Relaxed surfaces of Ti6O (P-31c)

Miller indices refer to the conventional cell with roughly a = 5.1 Å, c = 9.5 Å. A slab's termination, or an adsorbate's site, needn't be the most stable one. Unless it was free, the lattice is the bulk crystal's, which may come from another functional.

A (0001) slab (4 O and 24 Ti atoms), relaxed in r2SCAN with the first 14 atoms held:
28
Lattice="5.1034 0 0 -2.5517 4.4197 0 0 0 32.3513" pbc="T T F"
O 2.552 1.473 12.072
Ti 3.398 0.022 13.309
Ti 0.872 1.466 13.309
Ti 3.385 2.932 13.309
Ti -0.834 1.488 15.557
Ti 1.68 2.954 15.557
Ti -0.847 4.398 15.557
O 0 2.946 16.794
Ti 0.834 1.488 18.031
Ti -1.68 2.954 18.031
Ti 0.847 4.398 18.031
Ti 1.705 0.022 20.279
Ti 4.232 1.466 20.279
Ti 1.718 2.932 20.279
O 0 2.946 7.622
Ti 0.82 1.509 8.608
Ti -1.655 2.955 8.608
Ti 0.835 4.375 8.608
Ti 1.72 0.015 10.824
Ti 4.23 1.482 10.824
Ti 1.705 2.922 10.824
O 2.552 1.473 21.518
Ti 3.389 0.025 22.776
Ti 0.879 1.472 22.776
Ti 3.387 2.923 22.776
Ti -0.836 1.473 24.947
Ti 1.694 2.96 24.947
Ti -0.858 4.407 24.947

A (11-23) slab (12 O and 72 Ti atoms), relaxed in r2SCAN with the first 35 atoms held:
84
Lattice="8.8393 0 0 -4.4197 12.1569 0 0 0 26.4919" pbc="T T F"
Ti -2.954 11.832 11.213
Ti 0.022 11.817 11.193
Ti 2.932 11.808 11.183
O 1.473 10.323 11.315
Ti -2.954 8.813 11.416
Ti 0.022 8.829 11.436
Ti 2.932 8.837 11.446
Ti 1.488 6.533 12.174
Ti 4.398 6.542 12.185
Ti -1.466 6.557 12.204
O 2.946 5.048 12.306
Ti 7.374 3.538 12.407
Ti 1.488 3.562 12.437
Ti 4.398 3.554 12.427
Ti 0.022 1.267 13.176
Ti 2.932 1.258 13.166
Ti 5.885 1.282 13.195
O -2.946 11.93 13.297
Ti -1.488 10.444 13.428
Ti 1.466 10.42 13.399
Ti 4.442 10.436 13.418
Ti -2.932 8.14 14.157
Ti -0.022 8.148 14.167
Ti 2.954 8.164 14.186
O -1.473 6.654 14.288
Ti 2.954 5.145 14.39
Ti -0.022 5.161 14.409
Ti 5.907 5.169 14.419
Ti 7.352 2.865 15.148
Ti 1.466 2.889 15.177
Ti 4.442 2.873 15.158
O 5.893 1.379 15.279
Ti -2.954 12.027 15.381
Ti 0.022 12.042 15.4
Ti 2.932 12.051 15.41
O 1.483 6.739 7.404
Ti 5.935 5.483 7.591
Ti -0.006 5.587 7.578
Ti 2.984 5.612 7.569
O 2.949 1.796 8.177
Ti 4.391 3.285 8.334
Ti 7.319 3.29 8.285
Ti 1.549 3.326 8.359
Ti 7.346 0.325 8.528
Ti 1.47 0.4 8.55
Ti 4.431 0.396 8.571
O -2.941 8.718 9.225
Ti 1.48 10.226 9.253
Ti 4.464 10.203 9.339
Ti 1.478 7.208 9.374
Ti -1.538 10.224 9.354
Ti -1.493 7.249 9.475
Ti 4.478 7.215 9.455
Ti 5.921 4.945 10.229
Ti -0.028 4.953 10.207
Ti 2.96 4.971 10.227
O 7.371 3.446 10.34
Ti -0.019 1.944 10.423
Ti 2.955 1.935 10.416
Ti 5.907 1.956 10.453
Ti 1.472 9.727 16.148
Ti -1.484 9.769 16.179
Ti 4.392 9.762 16.172
O 2.948 8.252 16.259
Ti -1.439 6.733 16.356
Ti 1.51 6.732 16.358
Ti 4.388 6.746 16.367
Ti 2.943 4.44 17.145
Ti 5.893 4.531 17.118
Ti 0.044 4.471 17.16
Ti 0.038 1.496 17.279
Ti 2.888 1.475 17.265
Ti 5.885 1.524 17.347
O 1.476 2.973 17.372
Ti -2.969 11.287 18.047
Ti -0.005 11.304 18.026
Ti 2.902 11.374 18.06
Ti -2.873 8.345 18.266
Ti -0.06 8.386 18.269
Ti 2.939 8.369 18.309
O -1.487 9.888 18.424
Ti -1.472 6.08 18.988
Ti 4.387 6.103 18.987
Ti 1.475 6.191 18.995

A (11-21) slab (10 O and 60 Ti atoms), relaxed in r2SCAN with the first 28 atoms held:
70
Lattice="8.8393 0 0 -4.4197 9.7827 0 0 0 26.5347" pbc="T T F"
Ti 1.488 3.691 11.045
Ti -1.466 3.701 11.082
Ti 4.398 3.694 11.058
Ti 0.022 6.089 11.3
Ti 2.932 6.092 11.313
Ti 5.885 6.082 11.276
O 1.473 7.503 11.795
Ti -2.954 8.925 12.313
Ti 0.022 8.918 12.289
Ti 2.932 8.915 12.277
Ti -0.022 1.53 12.532
Ti 2.954 1.524 12.508
Ti 5.907 1.533 12.544
O 7.366 2.945 13.026
Ti -0.022 4.36 13.521
Ti 2.954 4.366 13.545
Ti 5.907 4.356 13.508
Ti 1.466 6.748 13.739
Ti -1.488 6.758 13.776
Ti 4.442 6.754 13.763
O -2.946 8.169 14.258
Ti -1.488 9.58 14.74
Ti 1.466 9.59 14.777
Ti 4.442 9.584 14.753
Ti 1.488 2.199 15.008
Ti 4.398 2.196 14.995
Ti 7.374 2.189 14.971
O 2.946 3.61 15.49
Ti -2.943 7.559 7.445
Ti 0.042 7.649 7.504
Ti 2.876 7.681 7.561
Ti -0.017 0.191 7.725
Ti 2.9 0.15 7.676
Ti 5.858 0.261 7.69
O 7.361 1.665 7.914
Ti 2.945 3 8.617
Ti -0.05 2.956 8.667
Ti 5.954 2.981 8.694
Ti -1.446 5.479 8.908
Ti 1.478 5.458 8.866
Ti 4.393 5.477 8.922
O -2.942 6.831 9.334
Ti -1.508 8.239 9.853
Ti 1.451 8.229 9.86
Ti 4.46 8.228 9.877
Ti 7.358 0.848 10.014
Ti 1.485 0.898 10.048
Ti 4.388 0.871 10.024
O 2.951 2.287 10.571
Ti -1.512 5.027 16.032
Ti 1.469 4.996 15.984
Ti 4.383 5.02 16.03
Ti -2.958 7.435 16.168
Ti 0.028 7.426 16.176
Ti 2.909 7.42 16.218
O 1.458 8.833 16.716
Ti 4.351 0.413 17.092
Ti 7.379 0.409 17.118
Ti 2.917 2.912 17.427
Ti 5.953 2.901 17.366
Ti -0.042 2.952 17.36
Ti 1.451 0.526 17.452
O -1.496 4.224 18.128
Ti 5.834 5.642 18.306
Ti -0.023 5.674 18.345
Ti 2.855 5.722 18.42
Ti -1.523 8.012 18.548
Ti 4.394 8.037 18.592
Ti 1.457 8.1 18.614
O -2.97 9.164 19.053

A (11-24) slab (12 O and 72 Ti atoms), relaxed in r2SCAN:
84
Lattice="8.8393 0 0 0 13.9057 0 0 0 25.0979" pbc="T T F"
O 1.495 6.299 7.425
Ti 5.957 5.09 7.808
Ti 0 5.195 7.776
Ti 2.997 5.209 7.764
Ti 2.948 12.115 7.835
Ti 0.02 12.208 7.829
Ti 5.899 12.208 7.842
Ti 4.414 3.014 8.847
Ti 7.342 2.974 8.798
Ti 1.475 10.066 8.811
Ti 1.539 3.068 8.894
Ti 4.472 10.04 8.878
Ti 7.302 10.079 8.871
O 2.954 1.568 8.987
O 5.905 8.561 8.982
Ti 1.486 7.069 9.301
Ti 4.383 0.124 9.418
Ti 1.489 0.16 9.417
Ti 4.488 7.095 9.406
Ti 7.347 7.141 9.425
Ti 7.371 0.084 9.485
Ti 5.926 4.934 10.485
Ti 2.971 4.979 10.478
Ti 8.796 4.959 10.456
Ti 0.034 11.919 10.528
Ti 2.916 11.923 10.541
Ti 5.867 11.929 10.559
O 7.369 3.474 10.816
O 1.468 10.441 10.829
Ti 2.972 1.993 11.127
Ti 5.926 2.006 11.146
Ti 8.817 2.016 11.133
Ti 0.022 8.967 11.122
Ti 2.937 8.982 11.117
Ti 5.902 8.978 11.14
Ti 1.495 6.814 12.162
Ti 4.402 6.816 12.201
Ti 7.366 6.836 12.227
Ti 1.454 13.784 12.24
Ti 4.452 13.76 12.245
Ti 7.344 13.756 12.267
O 2.941 5.356 12.506
O 5.898 12.295 12.592
Ti 1.495 3.896 12.831
Ti 4.387 3.891 12.852
Ti 7.386 3.868 12.858
Ti 1.474 10.815 12.871
Ti 4.438 10.836 12.897
Ti 7.345 10.837 12.936
Ti 0.022 1.729 13.965
Ti 2.914 1.739 13.952
Ti 5.868 1.753 13.971
Ti 2.938 8.674 13.958
Ti 5.902 8.67 13.981
Ti 8.817 8.685 13.976
O 1.471 0.272 14.282
O 7.371 7.211 14.269
Ti 2.972 5.722 14.539
Ti 5.923 5.728 14.557
Ti 8.805 5.733 14.57
Ti 0.043 12.692 14.642
Ti 2.913 12.717 14.613
Ti 5.868 12.673 14.62
Ti 1.469 3.662 15.613
Ti 4.456 3.622 15.68
Ti 7.351 3.586 15.681
Ti 1.492 10.511 15.673
Ti 4.352 10.557 15.692
Ti 7.353 10.582 15.797
O 5.885 2.178 16.111
O 2.934 9.091 16.116
Ti 7.301 0.678 16.204
Ti 1.538 7.573 16.226
Ti 4.368 7.612 16.22
Ti 4.425 0.732 16.251
Ti 1.498 0.771 16.3
Ti 7.364 7.585 16.287
Ti 2.941 5.444 17.256
Ti 8.819 5.444 17.269
Ti 5.892 5.537 17.262
Ti 5.842 12.443 17.334
Ti 0 12.456 17.322
Ti 2.883 12.561 17.29
O 7.344 11.352 17.673
